Relaxed point defects in Cd2ZnS3 (Imm2)

Each is one defect in a periodic cell, named by the atoms that it adds and removes. Nearby atoms may have rearranged, and its site needn't be the most stable one. Unless it was free, the lattice is the bulk crystal's, which may come from another functional.

Au in place of one Zn atom (AuCd16S24Zn7, charge +1, atomic moments summing to 1.5 μB), relaxed in r2SCAN:
48
Lattice="8.0262 0 -5.7425 -8.0262 0 -5.7425 0 12.1181 0" pbc="T T T"
Au 0.002 -0.001 -11.132
S -2.019 4.168 -9.962
S 2.012 4.156 -9.963
S 2.022 7.95 -9.962
S -2.009 7.962 -9.964
Cd -2.011 2.039 -8.621
Cd 2.005 2.018 -8.636
Zn -2.002 6.066 -8.609
Zn 2.004 6.051 -8.608
Cd -2.002 10.099 -8.636
Cd 2.015 10.078 -8.621
S -4.005 6.061 -7.348
S 0.001 6.058 -7.343
S 4.007 6.056 -7.348
S -4.002 1.918 -7.071
S 0.001 1.906 -7.104
S 3.996 1.916 -7.081
S -3.993 10.201 -7.081
S 0.002 10.212 -7.104
S 4.005 10.2 -7.07
Zn 0.002 0 -5.768
Zn 3.876 0.003 -5.785
Cd -3.997 4.093 -5.752
Cd 0.003 4.074 -5.763
Cd 3.992 4.087 -5.755
Cd -3.99 8.031 -5.755
Cd 0 8.043 -5.764
Cd 4 8.024 -5.752
Zn -3.873 12.115 -5.785
Cd 8.021 4.118 -5.74
Cd -8.019 7.999 -5.74
S -1.951 0 -4.457
S 1.954 -0.001 -4.457
S 5.821 0.014 -4.459
S -5.818 12.104 -4.459
S -1.992 4.139 -4.19
S 1.994 4.132 -4.184
S -1.991 7.985 -4.185
S 1.995 7.979 -4.19
Cd -2.025 1.978 -2.873
Cd 2.023 1.971 -2.866
Zn -2.015 6.06 -2.878
Zn 2.017 6.058 -2.878
Cd -2.02 10.146 -2.866
Cd 2.029 10.139 -2.873
S 0.001 6.059 -1.625
S -0.005 1.892 -1.295
S 0.008 10.225 -1.295

Au in place of one Zn atom (AuCd16S24Zn7, charge +3), loosely relaxed in r2SCAN:
48
Lattice="8.0262 0 -5.7425 -8.0262 0 -5.7425 0 12.1181 0" pbc="T T T"
Cd -0.002 4.039 -11.412
Cd 0.001 7.478 -11.192
Au 0.002 12.008 -10.385
S 2.014 4.1 -9.951
S -2.016 4.1 -9.949
S -2.062 7.923 -9.935
S 2.064 7.92 -9.935
Zn -2.016 6.005 -8.597
Zn 2.016 6.002 -8.596
Cd -2.043 2.03 -8.531
Cd 2.045 2.03 -8.534
Cd -2.054 9.98 -8.497
Cd 2.057 9.977 -8.497
S -4.014 6.011 -7.374
S 0 6.05 -7.388
S 4.014 6.008 -7.372
S -4.074 1.905 -7.053
S 0.002 1.89 -7.083
S 4.075 1.904 -7.056
S 0.001 10.179 -7.074
S -4.095 10.114 -6.996
S 4.098 10.113 -6.995
Cd -4.028 4.081 -5.764
Cd 0.001 4.086 -5.807
Cd 4.027 4.078 -5.763
Cd 0 7.987 -5.781
Zn -3.944 12.096 -5.848
Zn 0.001 12.099 -5.796
Zn 3.945 12.096 -5.849
Cd -3.962 7.898 -5.738
Cd 3.963 7.896 -5.738
S -1.986 0.02 -4.53
S 1.988 0.02 -4.531
S -2.001 4.22 -4.279
S 2.001 4.218 -4.277
S -5.734 12.047 -4.271
S 5.737 12.049 -4.272
S -1.956 7.955 -4.179
S 1.957 7.953 -4.18
Cd -2.199 2.067 -3.076
Cd 2.201 2.064 -3.075
Cd -2.33 10.149 -3.124
Cd 2.332 10.147 -3.126
Zn -2.031 6.045 -2.858
Zn 2.031 6.044 -2.858
S 0.001 1.919 -1.649
S 0 5.927 -1.629
S -0.004 12.058 -1.218

Au in place of one Zn atom (AuCd16S24Zn7, charge -1), loosely relaxed in r2SCAN:
48
Lattice="8.0262 0 -5.7425 -8.0262 0 -5.7425 0 12.1181 0" pbc="T T T"
Au -0.003 0.142 -11.058
S -1.986 4.17 -9.927
S 1.987 4.169 -9.927
S -1.982 7.967 -9.935
S 1.982 7.967 -9.935
Cd -2.029 2.001 -8.6
Cd 2.033 2.001 -8.6
Zn -2.005 6.072 -8.603
Zn 2.005 6.072 -8.603
Cd -2.036 10.125 -8.597
Cd 2.035 10.127 -8.599
S -4.025 6.069 -7.347
S 0 6.067 -7.327
S 4.025 6.069 -7.348
S -4.036 1.932 -7.052
S 0.002 1.926 -7.075
S 4.04 1.932 -7.051
S -4.041 10.201 -7.053
S 0 10.214 -7.079
S 4.039 10.201 -7.054
Zn -3.957 0.005 -5.733
Zn 0 0.009 -5.744
Zn 3.957 0.005 -5.734
Cd -4.049 4.093 -5.748
Cd 0 4.079 -5.742
Cd 4.05 4.094 -5.748
Cd -4.046 8.045 -5.743
Cd 4.045 8.045 -5.743
Cd 0 8.059 -5.746
S -1.969 0.003 -4.467
S 1.969 0.003 -4.466
S -5.807 0.005 -4.35
S 5.805 0.004 -4.348
S -2.027 4.167 -4.225
S 2.028 4.167 -4.225
S -2.023 7.974 -4.221
S 2.023 7.975 -4.221
Cd -1.981 1.993 -2.879
Cd 1.986 1.994 -2.879
Zn -1.998 6.069 -2.89
Zn 1.999 6.069 -2.89
Cd -1.96 10.138 -2.86
Cd 1.959 10.14 -2.859
S 0 6.077 -1.62
S 0.003 1.979 -1.37
S -0.001 10.219 -1.33
Cd 0 8.09 -0.056
Cd 0.001 4.081 -0.039

Au in place of one Zn atom (AuCd16S24Zn7, atomic moments summing to 0.7 μB), loosely relaxed in r2SCAN:
48
Lattice="8.0262 0 -5.7425 -8.0262 0 -5.7425 0 12.1181 0" pbc="T T T"
Au 0 12.108 -10.97
S -2.005 4.157 -9.947
S 2.006 4.157 -9.947
S -2.005 7.929 -9.943
S 2.005 7.929 -9.942
Cd -2.013 2.007 -8.634
Cd 2.016 2.006 -8.634
Zn -2.006 6.04 -8.589
Zn 2.006 6.04 -8.589
Cd -2.015 10.085 -8.636
Cd 2.015 10.085 -8.636
S -4.015 6.047 -7.335
S 0 6.047 -7.32
S 4.015 6.047 -7.335
S -4 1.909 -7.07
S 0.001 1.893 -7.096
S 4.002 1.911 -7.07
S -3.999 10.184 -7.069
S 0 10.204 -7.098
S 4 10.186 -7.07
Zn -3.865 12.106 -5.778
Zn 3.868 12.108 -5.778
Cd -4.006 4.071 -5.739
Cd 0 4.052 -5.746
Cd 4.006 4.072 -5.738
Cd -4.008 8.022 -5.738
Cd 0 8.044 -5.747
Cd 4.008 8.023 -5.738
Zn 0.001 12.107 -5.748
S -5.784 12.106 -4.43
S -1.949 12.105 -4.433
S 1.95 12.105 -4.432
S 5.785 12.106 -4.429
S -2.002 4.123 -4.187
S 2.002 4.123 -4.186
S -2.002 7.972 -4.188
S 2.002 7.973 -4.188
Zn -2.01 6.048 -2.878
Zn 2.01 6.049 -2.878
Cd -1.97 1.968 -2.822
Cd 1.971 1.968 -2.822
Cd -1.97 10.125 -2.821
Cd 1.971 10.126 -2.821
S 0 6.047 -1.627
S 0.001 1.924 -1.244
S 0.001 10.168 -1.242
Cd 0 4.106 -0.014
Cd 0 7.986 -0.012

Au in place of one Zn atom (AuCd16S24Zn7, charge +2, atomic moments summing to 0.7 μB), loosely relaxed in r2SCAN:
48
Lattice="8.0262 0 -5.7425 -8.0262 0 -5.7425 0 12.1181 0" pbc="T T T"
Cd -0.001 3.798 -11.463
Cd 0.001 7.355 -11.171
Au 0.001 11.949 -10.491
S -1.987 4.097 -9.946
S 1.986 4.095 -9.947
S -2.05 7.915 -9.931
S 2.052 7.913 -9.93
Zn -2.011 6.007 -8.58
Zn 2.011 6.005 -8.579
Cd -2.048 2.001 -8.541
Cd 2.048 1.998 -8.544
Cd -2.044 10.012 -8.52
Cd 2.048 10.009 -8.518
S -4.003 6.056 -7.335
S 0 6.073 -7.35
S 4.003 6.054 -7.335
S -4.1 1.922 -7.076
S 0.001 1.936 -7.086
S 4.1 1.921 -7.078
S 0.001 10.154 -7.06
S -4.09 10.117 -7.014
S 4.093 10.117 -7.013
Zn -3.992 12.096 -5.857
Zn 3.993 12.096 -5.856
Zn 0.001 -0.001 -5.837
Cd -4.056 4.086 -5.769
Cd 0.001 4.097 -5.771
Cd 4.055 4.084 -5.769
Cd -3.925 7.958 -5.677
Cd -0.001 8.001 -5.711
Cd 3.927 7.957 -5.677
S -2.004 0.041 -4.606
S 2.005 0.041 -4.605
S -2.029 4.265 -4.274
S 2.029 4.263 -4.272
S -5.74 12.049 -4.29
S 5.742 12.054 -4.29
S 1.942 8.048 -4.081
S -1.941 8.051 -4.079
Cd -2.185 2.069 -3.131
Cd 2.184 2.068 -3.128
Cd -2.133 10.307 -2.963
Cd 2.138 10.303 -2.967
Zn -2.033 6.088 -2.835
Zn 2.034 6.087 -2.834
S -0.001 1.694 -1.762
S 0 5.806 -1.609
S -0.001 11.76 -1.46
